Relaxed structures from a DFT study of atomic H adsorbed on bare Ge(111), with adatoms and rest atoms (2×2)

They can include metastable forms and reference structures, such as a clean host or a free molecule. Learned potentials proposed many of the starting structures, and made any amorphous part.

A slab (Ge75H13, net moment 1 μB), relaxed in r2SCAN+rVV10 with the first 36 atoms held:
88
Lattice="13.8561 0 0 -6.928 11.9997 0 0 0 27" pbc="T T F"
H 0.021 0.011 5.003
H 6.934 0.01 5
H 3.463 1.998 5.003
H 10.391 2.024 5.003
H 0.006 4.01 5
H 6.949 4.011 5.003
H 3.463 6.024 5.003
H 10.391 5.998 5.003
H 0.021 8.011 5.003
H 6.934 8.01 5
H -3.465 10.024 5.003
H 3.463 9.998 5.003
Ge 0 0 6.544
Ge 6.928 0 6.544
Ge 3.464 2 6.544
Ge 10.392 2 6.544
Ge 0 4 6.544
Ge 6.928 4 6.544
Ge -3.464 6 6.544
Ge 3.464 6 6.544
Ge 0 8 6.544
Ge 6.928 8 6.544
Ge -3.464 10 6.544
Ge 3.464 10 6.544
Ge 4.619 0 7.36
Ge 11.547 0 7.36
Ge 1.155 2 7.36
Ge 8.083 2 7.36
Ge -2.309 4 7.36
Ge 4.619 4 7.36
Ge 1.155 6 7.36
Ge 8.083 6 7.36
Ge -2.309 8 7.36
Ge 4.619 8 7.36
Ge -5.773 10 7.36
Ge 1.155 10 7.36
Ge 4.706 0.011 9.797
Ge 8.054 1.95 9.795
Ge 1.116 2.064 9.795
Ge -2.258 4.005 9.792
Ge 4.643 4.005 9.833
Ge 1.117 5.945 9.795
Ge 8.055 6.059 9.795
Ge -2.317 8.014 9.833
Ge 4.706 7.999 9.797
Ge 8.048 9.929 9.797
Ge 1.121 10.08 9.797
Ge 4.611 11.996 9.833
Ge 2.315 8.009 10.235
Ge -4.613 11.997 10.235
Ge 9.231 4.003 10.315
Ge 9.252 0.011 10.739
Ge 5.776 2.018 10.741
Ge 12.683 1.986 10.697
Ge 2.343 4.004 10.684
Ge -1.173 6.022 10.697
Ge 5.776 5.99 10.739
Ge -4.604 7.997 10.739
Ge -1.16 9.989 10.726
Ge 5.768 10.019 10.727
Ge 2.333 8.029 12.622
Ge -4.596 11.998 12.623
Ge 9.242 4.011 12.692
Ge 9.083 0.032 13.241
Ge 5.904 1.892 13.243
Ge 12.673 2.012 13.186
Ge 2.308 4.01 13.173
Ge -1.178 6.002 13.186
Ge 5.9 6.119 13.242
Ge 9.086 7.986 13.24
Ge 5.864 9.848 13.23
Ge -1.067 10.166 13.229
Ge 3.459 1.884 13.788
Ge 3.455 6.134 13.784
Ge 0.129 8.037 13.779
Ge 3.421 9.938 13.77
Ge -3.509 10.079 13.765
Ge -6.801 11.975 13.781
Ge 10.286 2.119 13.904
Ge -0.003 4.005 13.919
Ge 7.073 4.005 13.889
Ge 10.291 5.895 13.905
Ge 6.937 0.009 14.485
Ge 6.938 7.998 14.479
Ge 2.322 8.021 15.218
Ge -4.605 11.993 15.219
H 0.011 4.005 15.459
Ge 9.227 4.007 15.458
